Relaxed point defects in BeCdZn2Te4 (I-42m)

Each is one defect in a periodic cell, named by the atoms that it adds and removes. Nearby atoms may have rearranged, and its site needn't be the most stable one. Unless it was free, the lattice is the bulk crystal's, which may come from another functional.

Sb in place of one Te atom (Be6Cd6SbTe23Zn12, charge +2, atomic moments summing to 0.7 μB), relaxed in r2SCAN+rVV10:
48
Lattice="3.0576 -9.1728 -5.9759 3.0576 9.1728 -5.9759 9.1728 -3.0576 5.9759" pbc="T T T"
Zn 9.105 -0.072 -8.95
Zn 6.192 -3.046 -8.856
Zn 6.049 2.999 -8.948
Te 4.377 -4.426 -7.497
Te 7.841 -1.709 -7.331
Te 4.414 1.734 -7.343
Cd 6.339 -5.884 -6.223
Cd 12.193 -0.031 -6.002
Be 9.139 3.026 -5.986
Cd 6.09 6.082 -6.014
Be 3.046 -3.06 -5.948
Cd 6.126 0.014 -5.921
Be 3.05 3.113 -5.875
Be 9.219 -3.065 -5.846
Te 4.443 -1.697 -4.493
Sb 4.07 -8.154 -4.376
Te 7.808 -4.433 -4.398
Te 10.58 -1.656 -4.411
Te 7.8 1.69 -4.448
Te 4.455 4.467 -4.422
Te 14.207 -4.149 -4.338
Zn 3.043 -0.016 -3.044
Zn 9.161 -6.16 -2.93
Zn 6.072 -3.052 -2.938
Zn 12.248 -2.981 -2.882
Zn 9.17 0.021 -2.934
Zn 6.133 3.059 -2.941
Te 10.767 -10.842 -1.622
Te 1.387 -1.459 -1.627
Te 7.43 -7.536 -1.523
Te 4.706 -4.796 -1.53
Te 10.877 -4.753 -1.507
Te 7.478 -1.371 -1.477
Te 4.726 1.321 -1.502
Te 10.899 1.403 -1.461
Te 7.503 4.792 -1.455
Cd 9.108 3.001 -0.122
Cd 9.181 -3.062 -0.018
Be 6.109 -0.012 0.025
Te 10.848 -7.549 1.431
Te 7.476 -4.755 1.426
Te 4.68 -1.383 1.439
Te 10.844 -1.373 1.479
Te 7.49 1.41 1.484
Zn 9.145 -6.159 2.893
Zn 6.07 -3.083 2.894
Zn 9.153 -0.019 2.941
Be 9.199 -3.031 5.611

Sb in place of one Te atom (Be12Cd12SbTe47Zn24, charge -1), relaxed in r2SCAN+rVV10:
96
Lattice="-9.1728 -9.1728 -5.9759 9.1728 -9.1728 -5.9759 6.1152 -6.1152 11.9519" pbc="T T T"
Sb 1.332 -17.017 -10.477
Zn 0.054 -15.37 -9.018
Te -1.699 -16.644 -7.45
Te -4.438 -13.9 -7.451
Te 1.677 -13.915 -7.467
Te 1.702 -20.039 -7.449
Be 3.055 -15.285 -5.982
Cd -6.111 -12.192 -5.967
Cd 0.008 -12.239 -5.989
Cd 6.11 -12.238 -5.958
Be -3.069 -9.176 -5.979
Be 3.065 -9.171 -5.973
Te 4.433 -20.029 -4.473
Te 1.675 -16.668 -4.493
Te -1.683 -13.912 -4.483
Te 4.423 -13.918 -4.478
Te 7.788 -10.562 -4.487
Te -4.427 -10.54 -4.464
Te 1.68 -10.543 -4.483
Te -1.693 -7.797 -4.48
Te 4.446 -7.793 -4.488
Zn 3.051 -18.34 -2.989
Zn -0.005 -15.293 -2.992
Zn 6.117 -15.284 -2.99
Zn -3.06 -12.22 -2.993
Zn 3.06 -12.226 -2.984
Zn 9.186 -12.21 -2.975
Zn -0.003 -9.167 -2.985
Zn 6.14 -9.162 -2.981
Zn -6.192 -9.12 -3.038
Zn -3.084 -6.107 -2.982
Zn 3.075 -6.113 -2.984
Te 1.385 -19.725 -1.479
Te 4.741 -16.965 -1.493
Te -4.734 -13.599 -1.477
Te 1.373 -13.608 -1.489
Te 7.492 -13.601 -1.491
Te -1.376 -10.849 -1.48
Te 4.743 -10.846 -1.486
Te -4.745 -7.497 -1.482
Te 1.381 -7.485 -1.484
Te -1.379 -4.735 -1.494
Cd 3.096 -21.396 0.013
Be 6.109 -18.355 -0.002
Be 0.004 -18.346 0.002
Cd -3.057 -15.282 0.015
Cd 3.058 -15.294 -0.001
Cd 9.159 -15.293 -0.002
Be -0.001 -12.231 0.005
Be 6.12 -12.227 0.001
Be 12.224 -12.236 0.018
Cd -3.069 -9.162 0.004
Cd 3.058 -9.174 0.006
Cd 9.172 -9.171 -0.043
Be 0.002 -6.1 0.001
Be 6.103 -6.119 0.012
Be 0 0 0
Te 4.746 -19.712 1.514
Te 1.365 -16.959 1.494
Te 7.488 -16.977 1.492
Te -1.378 -13.597 1.501
Te 4.747 -13.609 1.483
Te 10.845 -13.619 1.492
Te 1.374 -10.853 1.495
Te 7.5 -10.849 1.487
Te -1.37 -7.481 1.486
Te 4.73 -7.489 1.508
Te 1.383 -4.724 1.488
Zn 9.179 -18.368 2.987
Zn 3.054 -18.343 2.98
Zn 0.002 -15.272 3.01
Zn 6.116 -15.293 2.989
Zn 12.229 -15.288 2.994
Zn -3.05 -12.214 3.021
Zn 3.059 -12.243 2.988
Zn 9.181 -12.226 2.993
Zn -0.01 -9.167 2.995
Zn 6.122 -9.175 2.992
Zn 3.055 -6.1 3.002
Te 4.433 -16.664 4.489
Te 10.547 -16.672 4.49
Te 1.686 -13.893 4.49
Te 7.799 -13.91 4.488
Te 13.903 -13.92 4.476
Te -1.66 -10.541 4.5
Te 4.433 -10.549 4.487
Te 1.683 -7.79 4.489
Te 7.795 -7.794 4.495
Cd 6.105 -12.241 5.979
Be 3.057 -9.171 5.981
Cd -0.079 -12.313 6.074
Te 1.679 -10.551 7.443
Te 7.803 -10.563 7.456
Te 4.437 -7.797 7.464
Zn 6.128 -9.179 8.96
Te 7.483 -7.501 10.448

Sb in place of one Te atom (Be12Cd12SbTe47Zn24, atomic moments summing to 0.6 μB), relaxed in r2SCAN+rVV10:
96
Lattice="-9.1728 -9.1728 -5.9759 9.1728 -9.1728 -5.9759 6.1152 -6.1152 11.9519" pbc="T T T"
Sb 1.289 -17.045 -10.48
Zn 0.057 -15.288 -9.04
Te 1.708 -19.992 -7.492
Te -1.663 -16.642 -7.478
Te 1.676 -13.901 -7.461
Be -3.055 -15.284 -5.978
Be 3.055 -15.284 -5.982
Cd -6.121 -12.22 -5.971
Cd 0.001 -12.223 -5.976
Cd 6.107 -12.236 -5.984
Be -3.049 -9.184 -5.967
Be 3.059 -9.168 -5.973
Te 4.433 -20.018 -4.489
Te 1.675 -16.663 -4.495
Te -1.676 -13.914 -4.493
Te 4.431 -13.912 -4.485
Te -4.418 -10.559 -4.484
Te 1.681 -10.543 -4.488
Te 7.796 -10.547 -4.49
Te -1.683 -7.797 -4.48
Te 4.441 -7.799 -4.485
Zn -6.109 -9.092 -3.084
Zn 3.047 -18.339 -2.994
Zn -0.005 -15.292 -2.992
Zn 6.115 -15.285 -2.986
Zn -3.05 -12.239 -2.992
Zn 3.056 -12.226 -2.988
Zn 9.19 -12.213 -2.977
Zn 0.003 -9.173 -2.985
Zn 6.129 -9.162 -2.977
Zn -3.053 -6.115 -2.972
Zn 3.068 -6.121 -2.985
Te 1.381 -19.719 -1.486
Te 4.739 -16.972 -1.494
Te -4.737 -13.599 -1.486
Te 1.375 -13.608 -1.49
Te 7.486 -13.593 -1.493
Te -1.376 -10.855 -1.489
Te 4.739 -10.848 -1.487
Te -4.73 -7.489 -1.484
Te 1.377 -7.491 -1.482
Te -1.368 -4.743 -1.48
Te 4.733 -4.735 -1.482
Cd 3.068 -21.406 0.002
Be 6.099 -18.346 0.013
Cd 3.058 -15.294 -0.007
Cd 9.164 -15.287 -0.01
Be -6.112 -12.214 -0.008
Be -0.004 -12.233 -0.001
Be 6.108 -12.224 0.007
Cd -3.053 -9.168 -0.002
Cd 3.053 -9.171 0.008
Cd 9.173 -9.173 -0.019
Be 0.005 -6.119 0.016
Te 4.719 -19.706 1.498
Te 1.363 -16.961 1.485
Te 7.491 -16.969 1.485
Te -1.384 -13.599 1.489
Te 4.727 -13.609 1.497
Te 10.843 -13.596 1.464
Te 1.367 -10.86 1.496
Te 7.497 -10.853 1.486
Te -1.373 -7.502 1.511
Te 4.742 -7.492 1.49
Te 1.379 -4.737 1.5
Zn 3.037 -18.336 2.991
Zn 9.162 -18.341 3.001
Zn -0.023 -15.29 2.984
Zn 6.117 -15.289 2.987
Zn 12.206 -15.292 2.962
Zn -3.078 -12.236 2.985
Zn 3.04 -12.23 2.998
Zn 9.183 -12.228 2.989
Zn -0.004 -9.194 3.008
Zn 6.121 -9.175 2.987
Zn 3.065 -6.11 2.994
Te 4.434 -16.66 4.484
Te 10.546 -16.659 4.486
Te 1.658 -13.929 4.515
Te 7.801 -13.912 4.48
Te 13.877 -13.922 4.45
Te -1.698 -10.585 4.528
Te 4.432 -10.556 4.487
Te 1.679 -7.8 4.486
Te 7.791 -7.796 4.489
Cd 0.01 -12.238 6.039
Cd 6.112 -12.244 5.971
Be 3.057 -9.173 5.969
Be 9.168 -9.175 5.975
Cd 6.109 -6.112 5.978
Te 7.8 -10.568 7.454
Te 1.687 -10.54 7.488
Te 4.428 -7.803 7.457
Zn 6.116 -9.195 8.944
Te 7.48 -7.516 10.436
Be 6.095 -6.127 11.894
